Relaxed structures from a DFT study of Te on Ga's site in free-standing monolayer GaTe

They can include metastable forms and reference structures, such as a clean host or a free molecule. Learned potentials proposed many of the starting structures, and made any amorphous part.

A slab (Ga71Te73, charge +2, net moment 1 μB), relaxed in r2SCAN+rVV10:
144
Lattice="24.3866 0 0 -12.1933 21.1194 0 0 0 21" pbc="T T F"
Te 20.267 2.376 7.809
Te -0.012 2.483 7.841
Te 10.034 19.884 7.844
Te 4.094 2.315 7.949
Te 12.172 2.347 7.928
Te 16.219 2.353 7.896
Te -2.054 5.927 7.856
Te 2.044 5.89 7.898
Te 6.099 5.861 7.949
Te 10.151 5.868 7.94
Te 14.204 5.876 7.919
Te 18.262 5.893 7.895
Te -4.078 9.411 7.914
Te 0.001 9.401 7.913
Te 4.069 9.387 7.94
Te 8.127 9.385 7.947
Te 12.185 9.39 7.94
Te 16.244 9.401 7.928
Te -6.101 12.918 7.941
Te -2.035 12.912 7.932
Te 2.031 12.905 7.928
Te 6.096 12.898 7.94
Te -0.009 16.422 7.932
Te 4.051 16.414 7.915
Te 8.113 16.4 7.903
Te -2.047 19.94 7.941
Te 2.001 19.942 7.915
Te 6.03 19.93 7.857
Te 8.126 2.343 7.951
Te 10.165 12.904 7.951
Te 14.224 12.907 7.952
Te -8.131 16.438 7.996
Te -4.07 16.427 7.956
Te 12.234 16.414 7.952
Te -10.132 19.926 8.024
Te -6.11 19.937 7.994
Ga 24.279 0.059 8.723
Ga 20.212 0.046 9.066
Ga 18.242 3.546 9.133
Ga 2.09 3.558 9.135
Ga 22.259 3.586 9.064
Ga 10.155 17.527 9.139
Ga 8.142 0.005 9.221
Ga 12.177 0.005 9.193
Ga 16.216 0.008 9.156
Ga 6.119 3.529 9.221
Ga 10.159 3.528 9.208
Ga 14.197 3.534 9.181
Ga 4.076 7.049 9.198
Ga 8.134 7.042 9.212
Ga 12.181 7.044 9.202
Ga -0.007 7.056 9.151
Ga 16.229 7.054 9.18
Ga 20.292 7.067 9.155
Ga -2.038 10.565 9.184
Ga 2.033 10.564 9.193
Ga 6.1 10.555 9.211
Ga 10.16 10.551 9.213
Ga 14.215 10.553 9.208
Ga 18.276 10.567 9.193
Ga -4.063 14.075 9.21
Ga 0 14.077 9.197
Ga 4.059 14.072 9.194
Ga 8.123 14.06 9.201
Ga 12.195 14.053 9.223
Ga 16.258 14.06 9.222
Ga -2.029 17.596 9.21
Ga 2.022 17.597 9.185
Ga 6.077 17.594 9.154
Ga 4.106 0.019 9.287
Ga -6.078 17.586 9.25
Ga 14.228 17.551 9.291
Ga 20.169 0.08 11.484
Ga 22.21 3.606 11.483
Te -12.181 21.108 11.501
Ga 8.19 0.006 11.647
Ga 12.203 0.006 11.621
Ga 16.223 0.018 11.586
Ga 10.165 3.53 11.635
Ga 14.202 3.534 11.608
Ga 18.235 3.55 11.564
Ga 2.144 3.567 11.556
Ga 4.083 7.042 11.628
Ga 8.135 7.042 11.64
Ga 12.184 7.042 11.63
Ga 16.231 7.049 11.607
Ga -0.006 7.051 11.577
Ga 20.288 7.055 11.585
Ga 14.216 10.548 11.636
Ga 18.288 10.543 11.62
Ga -2.033 10.554 11.61
Ga 2.036 10.559 11.619
Ga 6.101 10.553 11.639
Ga 10.161 10.55 11.641
Ga 16.281 14.018 11.648
Ga -4.051 14.061 11.637
Ga 0.008 14.072 11.623
Ga 4.065 14.072 11.62
Ga 8.132 14.056 11.631
Ga 10.175 17.475 11.56
Ga -2.011 17.593 11.637
Ga 2.034 17.598 11.611
Ga 6.083 17.595 11.58
Ga 6.122 3.522 11.65
Ga 12.202 14.054 11.652
Ga -10.09 17.531 11.721
Ga -6.055 17.573 11.675
Ga -8.037 21.09 11.718
Te 20.292 2.363 12.821
Te -0.062 2.48 12.757
Te -2.038 5.863 12.843
Te 10.008 19.931 12.757
Te 6.092 19.95 12.846
Te 4.059 2.348 12.92
Te 8.141 2.346 12.914
Te 12.196 2.347 12.888
Te 16.249 2.354 12.853
Te 2.004 5.854 12.874
Te 6.095 5.865 12.906
Te 10.161 5.868 12.905
Te 14.22 5.867 12.885
Te 18.277 5.867 12.854
Te -4.059 9.369 12.876
Te -0.001 9.368 12.87
Te 4.056 9.378 12.895
Te 8.127 9.386 12.907
Te 12.19 9.381 12.905
Te 16.256 9.38 12.888
Te -6.072 12.872 12.908
Te -2.017 12.888 12.89
Te 2.039 12.9 12.889
Te 6.096 12.911 12.897
Te 10.159 12.905 12.908
Te 14.229 12.892 12.916
Te -8.065 16.351 12.947
Te -4.027 16.402 12.918
Te 0.021 16.418 12.891
Te 4.077 16.432 12.871
Te 12.189 16.427 12.924
Te 8.123 16.451 12.875
Te -6.005 19.925 12.946
Te -1.994 19.938 12.908
Te 2.045 19.946 12.877
Te -9.787 19.73 13.191

A slab (Ga71Te73, net moment 1 μB), relaxed in r2SCAN+rVV10:
144
Lattice="24.3866 0 0 -12.1933 21.1194 0 0 0 21" pbc="T T F"
Te 9.983 19.849 7.541
Te 20.304 2.395 7.736
Te -0.012 2.466 7.675
Te 6.02 19.933 7.729
Te 12.165 2.349 7.828
Te 16.226 2.357 7.774
Te -2.043 5.901 7.803
Te 10.147 5.866 7.843
Te 14.206 5.88 7.811
Te 18.27 5.898 7.779
Te -4.072 9.411 7.809
Te 0.002 9.389 7.824
Te 4.062 9.369 7.841
Te 8.128 9.383 7.847
Te 12.189 9.396 7.837
Te 16.246 9.411 7.826
Te -6.103 12.933 7.842
Te -2.043 12.916 7.841
Te 2.027 12.898 7.826
Te 6.094 12.888 7.826
Te 10.178 12.919 7.843
Te -0.023 16.425 7.834
Te 4.042 16.41 7.794
Te 8.117 16.387 7.783
Te -10.135 19.946 7.845
Te -2.066 19.941 7.845
Te 1.992 19.944 7.799
Te 8.106 2.343 7.867
Te 2.037 5.844 7.861
Te 6.088 5.843 7.864
Te 14.224 12.927 7.851
Te -4.091 16.443 7.885
Te 12.272 16.468 7.945
Te 4.058 2.283 7.992
Te -8.161 16.474 7.994
Te -6.163 19.96 8.014
Ga 24.188 0.017 8.585
Ga 20.264 0.011 8.9
Ga 16.221 0.008 9.03
Ga -2.045 3.542 9.031
Ga 18.259 3.544 9.016
Ga 6.084 17.592 9.017
Ga 10.137 17.604 9.016
Ga 12.167 -0.001 9.084
Ga 2.003 3.502 9.141
Ga 10.143 3.52 9.108
Ga 14.206 3.53 9.062
Ga -0.003 7.045 9.084
Ga 4.067 7.031 9.119
Ga 8.12 7.035 9.111
Ga 12.182 7.047 9.089
Ga 16.242 7.056 9.064
Ga 20.301 7.062 9.055
Ga 6.09 10.548 9.098
Ga -6.101 10.578 9.083
Ga -2.035 10.562 9.082
Ga 2.032 10.555 9.092
Ga 10.162 10.567 9.1
Ga 14.217 10.577 9.1
Ga -4.071 14.087 9.121
Ga -0.001 14.078 9.091
Ga 4.061 14.072 9.075
Ga 8.124 14.062 9.084
Ga 12.201 14.084 9.136
Ga 16.255 14.072 9.144
Ga -2.042 17.603 9.121
Ga 2.02 17.6 9.065
Ga 8.133 0.012 9.156
Ga 6.102 3.518 9.169
Ga -6.089 17.593 9.226
Ga -10.156 17.697 9.322
Ga -8.204 21.091 9.345
Te 12.322 20.746 11.134
Ga 20.259 0.057 11.323
Ga 18.268 3.546 11.441
Ga 6.094 17.595 11.443
Ga 10.141 17.566 11.446
Ga 12.214 -0.001 11.51
Ga 16.256 0.014 11.456
Ga -1.995 3.514 11.464
Ga 10.154 3.521 11.535
Ga 14.218 3.528 11.488
Ga 0.001 7.039 11.509
Ga 4.071 7.034 11.544
Ga 8.124 7.037 11.538
Ga 12.188 7.045 11.515
Ga 16.248 7.049 11.49
Ga 20.315 7.043 11.479
Ga -6.082 10.549 11.51
Ga -2.027 10.552 11.509
Ga 2.037 10.555 11.518
Ga 6.096 10.555 11.525
Ga 10.164 10.569 11.528
Ga 14.22 10.573 11.527
Ga -4.054 14.072 11.549
Ga 0.012 14.075 11.517
Ga 4.071 14.077 11.501
Ga 8.135 14.065 11.511
Ga -2.016 17.597 11.548
Ga 2.04 17.601 11.49
Ga 1.994 3.499 11.575
Ga 6.099 3.506 11.592
Ga -8.091 14.04 11.563
Ga 12.21 14.098 11.56
Ga -6.07 17.584 11.649
Ga -4.003 21.113 11.575
Ga -10.066 17.739 11.785
Ga -8.187 21.002 11.807
Te 10.093 19.988 12.605
Te 20.308 2.347 12.655
Te 16.266 2.352 12.723
Te -2.048 5.855 12.73
Te 18.284 5.866 12.734
Te 4.082 16.439 12.738
Te 8.112 16.44 12.735
Te 2.071 19.95 12.748
Te 6.133 19.958 12.677
Te 8.153 2.348 12.833
Te 12.208 2.348 12.765
Te 4.046 2.36 12.838
Te 2.022 5.872 12.786
Te 6.1 5.875 12.819
Te 10.168 5.872 12.787
Te 14.229 5.867 12.757
Te -4.056 9.366 12.763
Te 0.001 9.381 12.772
Te 4.064 9.389 12.789
Te 8.131 9.393 12.784
Te 12.194 9.386 12.781
Te 16.26 9.384 12.763
Te -6.062 12.858 12.809
Te -2.01 12.89 12.78
Te 2.047 12.906 12.772
Te 6.098 12.911 12.772
Te 10.161 12.915 12.793
Te 14.229 12.901 12.815
Te -4.009 16.398 12.843
Te 0.033 16.421 12.776
Te 12.161 16.472 12.78
Te -1.962 19.941 12.814
Te -0.043 2.418 12.855
Te -8.073 16.324 12.869
Te -5.978 19.95 12.869
Te -9.744 19.721 13.459

A slab (Ga71Te73, net moment 1 μB), relaxed in r2SCAN+rVV10:
144
Lattice="24.3866 0 0 -12.1933 21.1194 0 0 0 21" pbc="T T F"
Te -9.984 19.849 7.539
Te 4.082 2.396 7.733
Te 0.011 2.465 7.673
Te -6.021 19.932 7.727
Te 12.221 2.349 7.828
Te 8.16 2.357 7.773
Te 2.042 5.9 7.802
Te 6.116 5.898 7.778
Te 10.179 5.88 7.811
Te 14.238 5.866 7.844
Te -4.063 9.368 7.842
Te -0.003 9.389 7.824
Te 4.071 9.41 7.809
Te 8.14 9.411 7.827
Te 12.197 9.396 7.838
Te 16.257 9.383 7.848
Te -6.095 12.888 7.827
Te -2.028 12.897 7.826
Te 2.041 12.916 7.842
Te 6.101 12.932 7.843
Te 14.207 12.919 7.844
Te -8.117 16.386 7.782
Te -4.043 16.409 7.795
Te 0.022 16.425 7.835
Te -1.993 19.944 7.8
Te 2.064 19.941 7.845
Te 10.133 19.945 7.841
Te 16.279 2.342 7.866
Te -2.038 5.844 7.86
Te 18.297 5.843 7.864
Te 10.161 12.927 7.852
Te 4.09 16.443 7.885
Te 12.113 16.469 7.947
Te 20.327 2.282 7.991
Te 8.16 16.473 7.994
Te 6.162 19.96 8.015
Ga 0.197 0.016 8.584
Ga 4.121 0.012 8.896
Ga 8.164 0.008 9.029
Ga 2.044 3.541 9.028
Ga 6.127 3.544 9.015
Ga -10.137 17.603 9.015
Ga -6.085 17.592 9.016
Ga 12.218 -0.001 9.084
Ga -2.005 3.501 9.138
Ga 10.18 3.529 9.062
Ga 14.243 3.52 9.108
Ga 0.001 7.044 9.084
Ga 12.204 7.047 9.09
Ga 16.265 7.035 9.111
Ga 20.319 7.03 9.119
Ga 4.084 7.061 9.055
Ga 8.144 7.056 9.064
Ga -6.092 10.548 9.1
Ga -2.033 10.554 9.092
Ga 2.034 10.561 9.083
Ga 6.099 10.577 9.084
Ga 10.168 10.577 9.101
Ga 14.224 10.567 9.101
Ga -4.062 14.071 9.076
Ga 0 14.078 9.092
Ga 4.07 14.086 9.121
Ga 8.131 14.072 9.145
Ga 12.184 14.084 9.136
Ga 16.261 14.062 9.085
Ga -2.021 17.599 9.065
Ga 2.041 17.603 9.121
Ga 16.252 0.012 9.156
Ga 18.283 3.518 9.169
Ga 6.088 17.593 9.226
Ga 10.153 17.698 9.322
Ga 8.205 21.091 9.344
Te 12.058 20.734 11.13
Ga 4.125 0.058 11.32
Ga 6.117 3.546 11.44
Ga -10.141 17.566 11.445
Ga -6.095 17.595 11.442
Ga 8.128 0.014 11.456
Ga 12.171 -0.001 11.51
Ga 1.993 3.512 11.461
Ga 10.167 3.527 11.488
Ga 14.232 3.521 11.535
Ga -0.002 7.038 11.509
Ga 4.069 7.042 11.478
Ga 8.137 7.049 11.491
Ga 12.197 7.045 11.516
Ga 16.261 7.037 11.539
Ga 20.315 7.033 11.544
Ga 6.081 10.548 11.511
Ga -2.038 10.554 11.519
Ga 2.026 10.552 11.509
Ga 10.166 10.573 11.528
Ga 14.221 10.569 11.529
Ga 18.289 10.555 11.526
Ga -4.072 14.077 11.502
Ga -0.013 14.074 11.518
Ga 4.052 14.072 11.549
Ga 16.25 14.065 11.512
Ga -2.041 17.601 11.491
Ga 2.015 17.597 11.549
Ga -1.994 3.498 11.572
Ga 18.286 3.506 11.591
Ga 8.09 14.04 11.564
Ga 12.175 14.098 11.56
Ga 6.068 17.583 11.649
Ga 4.001 21.113 11.574
Ga 10.064 17.74 11.786
Ga 8.186 21.002 11.807
Te -10.098 19.99 12.601
Te 4.077 2.347 12.654
Te 8.118 2.352 12.722
Te 2.046 5.852 12.73
Te 6.101 5.865 12.734
Te -8.113 16.44 12.736
Te -4.084 16.439 12.738
Te -2.073 19.95 12.748
Te -6.137 19.958 12.675
Te 12.177 2.348 12.766
Te 16.233 2.348 12.833
Te 0.041 2.412 12.849
Te 20.34 2.36 12.837
Te -2.022 5.87 12.785
Te 10.156 5.866 12.758
Te 14.218 5.871 12.788
Te 18.285 5.874 12.819
Te -4.066 9.388 12.789
Te -0.002 9.38 12.772
Te 4.054 9.365 12.763
Te 8.125 9.384 12.763
Te 12.192 9.386 12.782
Te 16.254 9.392 12.785
Te -6.099 12.911 12.773
Te -2.048 12.905 12.772
Te 2.009 12.889 12.781
Te 6.06 12.858 12.81
Te 10.156 12.901 12.816
Te 14.224 12.915 12.794
Te -0.035 16.421 12.776
Te 4.008 16.398 12.844
Te 12.224 16.473 12.778
Te 1.961 19.94 12.815
Te 8.071 16.324 12.87
Te 5.977 19.95 12.867
Te 9.742 19.721 13.461

A slab (Ga71Te73, net moment 3 μB), relaxed in r2SCAN+rVV10:
144
Lattice="24.3866 0 0 -12.1933 21.1194 0 0 0 21" pbc="T T F"
Te 0 2.474 7.826
Te -10.05 19.879 7.828
Te 10.048 19.878 7.825
Te 8.126 2.346 8.004
Te 12.193 2.345 8.011
Te 16.26 2.346 8.003
Te -2.038 5.863 8.038
Te 2.036 5.863 8.039
Te 6.097 5.861 8.005
Te 10.161 5.864 8.007
Te 14.225 5.864 8.007
Te 18.289 5.861 8.004
Te -4.065 9.386 8.003
Te -0.001 9.384 8.009
Te 4.063 9.385 8.002
Te 8.129 9.384 8.01
Te 12.193 9.383 8.007
Te 16.257 9.384 8.011
Te -6.096 12.905 8.003
Te -2.034 12.904 8.01
Te 2.032 12.904 8.009
Te 6.094 12.904 8.002
Te 10.164 12.905 8.004
Te 14.222 12.905 8.004
Te -8.134 16.422 8.039
Te -4.066 16.424 8.008
Te -0.002 16.425 8.009
Te 4.063 16.424 8.007
Te 8.132 16.421 8.038
Te -6.098 19.949 8.039
Te -2.033 19.943 8.002
Te 2.03 19.943 8.002
Te 6.094 19.949 8.038
Te 4.052 2.337 8.062
Te 20.334 2.337 8.063
Te 12.193 16.438 8.062
Ga 24.385 -0.002 8.689
Ga 8.141 0.006 9.273
Ga 16.242 0.006 9.272
Ga -1.999 3.505 9.293
Ga 2 3.505 9.293
Ga 6.107 3.524 9.281
Ga 10.158 3.518 9.267
Ga 14.228 3.518 9.267
Ga 18.279 3.524 9.281
Ga -0.001 7.047 9.281
Ga 4.078 7.046 9.273
Ga 8.128 7.035 9.267
Ga 12.193 7.037 9.267
Ga 16.258 7.035 9.267
Ga 20.307 7.046 9.273
Ga -6.095 10.56 9.265
Ga -2.034 10.557 9.268
Ga 2.033 10.556 9.268
Ga 6.094 10.558 9.264
Ga 10.163 10.559 9.267
Ga 14.223 10.559 9.267
Ga -4.067 14.078 9.268
Ga -0.001 14.077 9.267
Ga 4.065 14.077 9.267
Ga 8.128 14.06 9.272
Ga 12.193 14.065 9.28
Ga 16.257 14.062 9.273
Ga -10.158 17.632 9.295
Ga -6.09 17.593 9.281
Ga -2.034 17.599 9.268
Ga 2.031 17.599 9.267
Ga 6.087 17.593 9.28
Ga 10.156 17.631 9.292
Ga -8.157 21.096 9.295
Ga -0.001 21.114 9.264
Ga 8.155 21.094 9.292
Te -0.001 -0.002 11.279
Ga 8.15 0.002 11.696
Ga 16.234 0.002 11.695
Ga -1.976 3.519 11.732
Ga 1.977 3.521 11.732
Ga 6.098 3.518 11.704
Ga 10.157 3.518 11.694
Ga 14.229 3.518 11.694
Ga 18.289 3.518 11.704
Ga 8.128 7.034 11.694
Ga 12.193 7.037 11.692
Ga 16.258 7.034 11.694
Ga -0.001 7.05 11.706
Ga 4.08 7.055 11.695
Ga 20.306 7.055 11.696
Ga -6.095 10.559 11.691
Ga -2.035 10.558 11.695
Ga 2.033 10.558 11.694
Ga 6.094 10.559 11.69
Ga 10.164 10.56 11.694
Ga 14.223 10.56 11.694
Ga -4.066 14.077 11.695
Ga -0.001 14.077 11.692
Ga 4.064 14.076 11.694
Ga 8.121 14.055 11.695
Ga 12.193 14.075 11.703
Ga 16.264 14.056 11.696
Ga -10.132 17.642 11.734
Ga -6.087 17.591 11.706
Ga -2.032 17.598 11.694
Ga 2.03 17.598 11.694
Ga 6.085 17.591 11.705
Ga 10.13 17.642 11.731
Ga -8.154 21.069 11.734
Ga -0.001 21.114 11.69
Ga 8.154 21.067 11.731
Te 4.049 2.337 12.925
Te 12.193 2.344 12.946
Te 20.338 2.335 12.924
Te -2.051 5.89 12.947
Te 2.049 5.891 12.947
Te 8.128 9.384 12.946
Te 16.258 9.384 12.947
Te -8.116 16.396 12.949
Te 8.113 16.395 12.946
Te 12.191 16.441 12.925
Te -6.066 19.946 12.948
Te 6.064 19.946 12.946
Te 8.131 2.345 12.963
Te 16.255 2.345 12.962
Te 6.099 5.866 12.962
Te 10.163 5.865 12.952
Te 14.224 5.865 12.952
Te 18.288 5.865 12.962
Te -4.069 9.394 12.959
Te -0.001 9.395 12.96
Te 4.068 9.394 12.958
Te 12.193 9.382 12.952
Te -6.091 12.896 12.959
Te -2.032 12.905 12.952
Te 2.031 12.904 12.951
Te 6.09 12.895 12.958
Te 10.16 12.901 12.961
Te 14.225 12.901 12.963
Te -4.056 16.419 12.961
Te -0.001 16.423 12.951
Te 4.054 16.419 12.959
Te -2.023 19.942 12.958
Te 2.021 19.942 12.958
Te 0 2.54 13.175
Te -9.993 19.847 13.173
Te 9.991 19.844 13.173

A slab (Ga71Te73, charge +1), relaxed in r2SCAN+rVV10:
144
Lattice="24.3866 0 0 -12.1933 21.1194 0 0 0 21" pbc="T T F"
Te 4.066 2.346 7.997
Te 12.193 2.349 7.957
Te 20.319 2.346 7.998
Te 8.126 2.351 7.977
Te 16.26 2.35 7.977
Te -2.031 5.873 7.976
Te 2.032 5.873 7.978
Te 6.1 5.861 7.976
Te 10.163 5.867 7.958
Te 14.224 5.867 7.957
Te 18.287 5.861 7.975
Te -4.065 9.39 7.95
Te 0.001 9.382 7.974
Te 4.066 9.39 7.952
Te 8.132 9.384 7.958
Te 12.193 9.385 7.957
Te 16.254 9.384 7.955
Te -6.094 12.904 7.951
Te -2.031 12.907 7.956
Te 2.033 12.907 7.957
Te 6.095 12.904 7.954
Te 10.166 12.906 7.978
Te 14.22 12.906 7.976
Te -8.122 16.424 7.979
Te -4.069 16.428 7.976
Te 0.001 16.425 7.958
Te 4.069 16.428 7.978
Te 8.122 16.424 7.982
Te 12.193 16.423 7.997
Te -6.091 19.941 7.979
Te -2.029 19.945 7.952
Te 2.029 19.944 7.954
Te 6.091 19.941 7.982
Te 0 2.334 8.192
Te -10.171 19.951 8.196
Te 10.17 19.951 8.193
Ga 8.15 0.002 9.228
Ga 12.193 0.004 9.215
Ga 16.236 0.002 9.229
Ga 10.168 3.526 9.225
Ga 14.218 3.526 9.225
Ga 0 7.046 9.246
Ga 8.139 7.042 9.225
Ga 12.193 7.039 9.221
Ga 16.248 7.042 9.223
Ga 4.078 7.056 9.227
Ga 20.309 7.056 9.225
Ga 10.164 10.549 9.225
Ga 14.223 10.549 9.224
Ga -2.038 10.563 9.22
Ga 2.039 10.563 9.221
Ga 6.101 10.557 9.215
Ga 18.286 10.557 9.212
Ga -4.064 14.072 9.221
Ga 0 14.079 9.219
Ga 4.064 14.072 9.224
Ga 8.121 14.06 9.23
Ga 16.266 14.06 9.227
Ga -6.091 17.596 9.25
Ga -2.026 17.602 9.222
Ga 2.026 17.602 9.224
Ga 4.143 0.028 9.288
Ga 20.244 0.028 9.289
Ga 6.109 3.526 9.252
Ga 18.277 3.527 9.252
Ga 2.097 3.572 9.284
Ga 22.29 3.573 9.284
Ga 12.193 14.064 9.253
Ga 10.148 17.517 9.287
Ga 14.239 17.515 9.286
Ga 6.091 17.596 9.252
Ga -0.001 -0.001 9.405
Ga 12.193 0.005 11.641
Ga 12.193 7.039 11.648
Ga 16.244 7.043 11.65
Ga -2.04 10.569 11.646
Ga 2.04 10.569 11.648
Ga 6.102 10.556 11.642
Ga 18.285 10.556 11.638
Ga -4.059 14.068 11.647
Ga 0 14.079 11.645
Ga -2.02 17.6 11.649
Ga 4.226 0.033 11.7
Ga 8.189 0.004 11.655
Ga 16.197 0.005 11.656
Ga 20.161 0.033 11.701
Ga 6.114 3.529 11.683
Ga 10.171 3.529 11.651
Ga 14.215 3.529 11.651
Ga 18.272 3.529 11.683
Ga 2.14 3.64 11.697
Ga 22.244 3.643 11.696
Ga 8.143 7.043 11.651
Ga 0 7.063 11.675
Ga 4.099 7.088 11.654
Ga 20.288 7.089 11.652
Ga 10.165 10.545 11.651
Ga 14.222 10.545 11.65
Ga 8.104 14.025 11.657
Ga 16.284 14.024 11.654
Ga 4.06 14.068 11.65
Ga 12.194 14.058 11.684
Ga 10.112 17.443 11.7
Ga 14.277 17.44 11.698
Ga -6.077 17.588 11.678
Ga 2.02 17.6 11.65
Ga 6.076 17.588 11.681
Te 0 -0.001 12.192
Te 8.149 2.348 12.921
Te 12.193 2.346 12.912
Te 16.237 2.348 12.922
Te 6.108 5.882 12.921
Te 10.167 5.869 12.916
Te 14.221 5.869 12.916
Te 18.279 5.883 12.92
Te -4.076 9.414 12.918
Te 0 9.41 12.912
Te 4.076 9.413 12.92
Te 8.129 9.385 12.912
Te 12.194 9.38 12.916
Te 16.259 9.386 12.91
Te -6.078 12.88 12.919
Te -2.028 12.908 12.911
Te 2.027 12.908 12.913
Te 6.078 12.881 12.922
Te 10.153 12.887 12.923
Te 14.235 12.887 12.921
Te -4.043 16.413 12.914
Te 0 16.42 12.913
Te 4.043 16.413 12.917
Te -2.002 19.942 12.921
Te 2.001 19.942 12.922
Te 4.085 2.359 12.989
Te 20.3 2.36 12.99
Te -0.001 2.83 13.046
Te -2.072 5.963 12.96
Te 2.071 5.961 12.959
Te -8.065 16.342 12.962
Te 8.067 16.343 12.963
Te 12.194 16.399 12.991
Te -9.738 19.7 13.047
Te 9.741 19.703 13.05
Te -5.992 19.933 12.962
Te 5.992 19.934 12.964

A slab (Ga71Te73, charge +1), relaxed in r2SCAN+rVV10:
144
Lattice="24.3866 0 0 -12.1933 21.1194 0 0 0 21" pbc="T T F"
Te 8.132 2.34 8.026
Te 12.196 2.343 8.021
Te 16.259 2.339 8.026
Te 4.07 2.354 8.005
Te 20.322 2.353 8.006
Te 6.102 5.871 8.03
Te 10.164 5.859 8.022
Te 14.228 5.859 8.022
Te 18.29 5.869 8.031
Te -2.042 5.951 7.987
Te 2.047 5.954 7.984
Te -4.069 9.406 8.017
Te 0.002 9.418 8.032
Te 4.072 9.407 8.016
Te 8.133 9.379 8.019
Te 12.196 9.374 8.022
Te 16.259 9.379 8.019
Te -6.084 12.886 8.02
Te -2.03 12.918 8.022
Te 2.033 12.919 8.021
Te 6.088 12.886 8.02
Te 10.158 12.889 8.03
Te 14.232 12.889 8.03
Te -8.068 16.359 7.965
Te -4.057 16.428 8.034
Te 0.002 16.429 8.018
Te 4.061 16.429 8.034
Te 8.072 16.358 7.965
Te 12.195 16.401 8.023
Te -6.09 19.934 8.006
Te -2.029 19.946 8.023
Te 2.033 19.946 8.023
Te 6.093 19.934 8.005
Te 0.005 2.406 8.218
Te -10.189 19.912 8.232
Te 10.194 19.915 8.234
Ga 4.112 0.005 9.293
Ga 12.195 0.001 9.286
Ga 20.275 0.004 9.293
Ga 6.113 3.523 9.283
Ga 10.168 3.517 9.286
Ga 14.223 3.516 9.286
Ga 18.279 3.521 9.283
Ga 2.168 3.679 9.279
Ga 22.227 3.674 9.28
Ga 8.144 7.041 9.286
Ga 12.196 7.031 9.286
Ga 16.248 7.04 9.286
Ga -4.087 7.08 9.285
Ga 0.003 7.082 9.285
Ga 4.093 7.082 9.284
Ga 10.166 10.542 9.287
Ga 14.225 10.542 9.287
Ga -2.043 10.582 9.287
Ga 2.047 10.583 9.287
Ga 6.109 10.554 9.287
Ga 18.282 10.554 9.287
Ga -8.11 14.046 9.284
Ga 8.113 14.046 9.285
Ga -4.065 14.077 9.287
Ga 0.002 14.089 9.286
Ga 4.069 14.077 9.287
Ga 12.195 14.054 9.286
Ga -10.071 17.443 9.279
Ga 10.074 17.446 9.278
Ga -6.1 17.587 9.283
Ga -2.022 17.602 9.287
Ga 2.026 17.601 9.287
Ga 6.104 17.587 9.283
Ga -4.061 21.11 9.284
Ga 4.065 21.109 9.285
Ga 0.012 1.327 10.499
Te 12.198 19.888 10.498
Ga 4.113 0.005 11.707
Ga 12.195 0.001 11.712
Ga 20.276 0.004 11.709
Ga 6.113 3.523 11.715
Ga 10.168 3.517 11.713
Ga 14.223 3.516 11.713
Ga 18.279 3.521 11.714
Ga 2.168 3.678 11.72
Ga 22.227 3.675 11.72
Ga 8.144 7.041 11.712
Ga 12.196 7.031 11.713
Ga 16.248 7.04 11.712
Ga -4.087 7.08 11.714
Ga 0.003 7.081 11.715
Ga 4.093 7.082 11.715
Ga 10.165 10.542 11.713
Ga 14.226 10.542 11.713
Ga -2.042 10.582 11.713
Ga 2.047 10.583 11.712
Ga 6.109 10.554 11.712
Ga 18.282 10.554 11.712
Ga -8.11 14.046 11.715
Ga 8.113 14.046 11.716
Ga -4.065 14.077 11.713
Ga 0.002 14.089 11.713
Ga 4.069 14.077 11.712
Ga 12.195 14.054 11.714
Ga -10.071 17.446 11.724
Ga 10.074 17.447 11.724
Ga -6.099 17.587 11.716
Ga -2.022 17.602 11.711
Ga 2.025 17.601 11.711
Ga 6.104 17.587 11.717
Ga -4.061 21.11 11.713
Ga 4.065 21.109 11.714
Te 0.005 2.405 12.781
Te -10.189 19.914 12.769
Te 10.195 19.916 12.766
Te 8.132 2.34 12.972
Te 12.196 2.343 12.977
Te 16.259 2.339 12.972
Te 4.071 2.354 12.995
Te 20.321 2.353 12.993
Te 6.102 5.871 12.969
Te 10.164 5.859 12.977
Te 14.228 5.858 12.977
Te 18.29 5.869 12.968
Te -2.042 5.952 13.013
Te 2.047 5.954 13.015
Te -4.069 9.406 12.983
Te 0.002 9.418 12.967
Te 4.072 9.407 12.983
Te 8.132 9.379 12.98
Te 12.196 9.374 12.977
Te 16.259 9.378 12.98
Te -6.084 12.886 12.979
Te -2.029 12.918 12.978
Te 2.033 12.919 12.978
Te 6.087 12.886 12.979
Te 10.158 12.888 12.97
Te 14.232 12.889 12.97
Te -8.067 16.359 13.035
Te -4.057 16.428 12.965
Te 0.002 16.429 12.981
Te 4.061 16.428 12.965
Te 8.072 16.359 13.035
Te 12.194 16.4 12.977
Te -6.089 19.934 12.993
Te -2.029 19.946 12.975
Te 2.033 19.946 12.975
Te 6.093 19.934 12.994
